Relaxed crystal structures

KZnAs (P63/mmc), relaxed in HSEsol:
{"group": "P6_3/mmc", "cell": {"a": 4.191, "c": 10.167}, "sites": [["K", "2a", 0, 0, 0], ["Zn", "2d", "1/3", "2/3", 0.75], ["As", "2c", "1/3", "2/3", 0.25]]}

KHgAs (P63/mmc), relaxed in HSEsol:
{"group": "P6_3/mmc", "cell": {"a": 4.505, "c": 9.988}, "sites": [["K", "2a", 0, 0, 0], ["Hg", "2d", "1/3", "2/3", 0.75], ["As", "2c", "1/3", "2/3", 0.25]]}

KCdAs (P63/mmc), relaxed in HSEsol:
{"group": "P6_3/mmc", "cell": {"a": 4.49, "c": 10.009}, "sites": [["K", "2a", 0, 0, 0], ["Cd", "2d", "1/3", "2/3", 0.75], ["As", "2c", "1/3", "2/3", 0.25]]}

K3Ag3As2 (R-3m), relaxed in HSEsol:
{"group": "R-3m", "cell": {"a": 5.951, "c": 21.273}, "sites": [["K", "6c", 0, 0, 0.0923], ["K", "3b", 0, 0, 0.5], ["Ag", "9e", 0.5, 0, 0], ["As", "6c", 0, 0, 0.2461]]}

KAg2As (I41/amd), relaxed in HSEsol:
{"group": "I4_1/amd", "origin": 2, "cell": {"a": 5.611, "c": 16.093}, "sites": [["K", "4b", 0, 0.25, 0.375], ["Ag", "8c", 0, 0, 0], ["As", "4a", 0, 0.75, 0.125]]}

CsAg2As (I41/amd), relaxed in HSEsol:
{"group": "I4_1/amd", "origin": 2, "cell": {"a": 5.911, "c": 15.684}, "sites": [["Cs", "4b", 0, 0.25, 0.375], ["Ag", "8c", 0, 0, 0], ["As", "4a", 0, 0.75, 0.125]]}

KAu2As (I41/amd), relaxed in HSEsol:
{"group": "I4_1/amd", "origin": 2, "cell": {"a": 5.767, "c": 15.517}, "sites": [["K", "4b", 0, 0.25, 0.375], ["Au", "8c", 0, 0, 0], ["As", "4a", 0, 0.75, 0.125]]}

KAu2As (R-3m), relaxed in HSEsol:
{"group": "R-3m", "cell": {"a": 6.158, "c": 24.28}, "sites": [["K", "6c", 0, 0, 0.0834], ["Au", "9e", 0.5, 0, 0], ["Au", "3b", 0, 0, 0.5], ["As", "6c", 0, 0, 0.4016]]}

KCaAs (P63/mmc), relaxed in HSEsol:
{"group": "P6_3/mmc", "cell": {"a": 5.261, "c": 6.603}, "sites": [["K", "2a", 0, 0, 0], ["Ca", "2d", "1/3", "2/3", 0.75], ["As", "2c", "1/3", "2/3", 0.25]]}

KCaAs (P-6m2), relaxed in HSEsol:
{"group": "P-6m2", "cell": {"a": 4.866, "c": 5.24}, "sites": [["K", "1a", 0, 0, 0], ["Ca", "1d", "1/3", "2/3", 0.5], ["As", "1f", "2/3", "1/3", 0.5]]}

KCdAs (P-6m2), relaxed in HSEsol:
{"group": "P-6m2", "cell": {"a": 4.473, "c": 5.141}, "sites": [["K", "1a", 0, 0, 0], ["Cd", "1d", "1/3", "2/3", 0.5], ["As", "1f", "2/3", "1/3", 0.5]]}

KCdAs (P4/nmm), relaxed in HSEsol:
{"group": "P4/nmm", "origin": 2, "cell": {"a": 4.517, "c": 7.868}, "sites": [["K", "2c", 0.25, 0.25, 0.6508], ["Cd", "2a", 0.75, 0.25, 0], ["As", "2c", 0.25, 0.25, 0.2053]]}
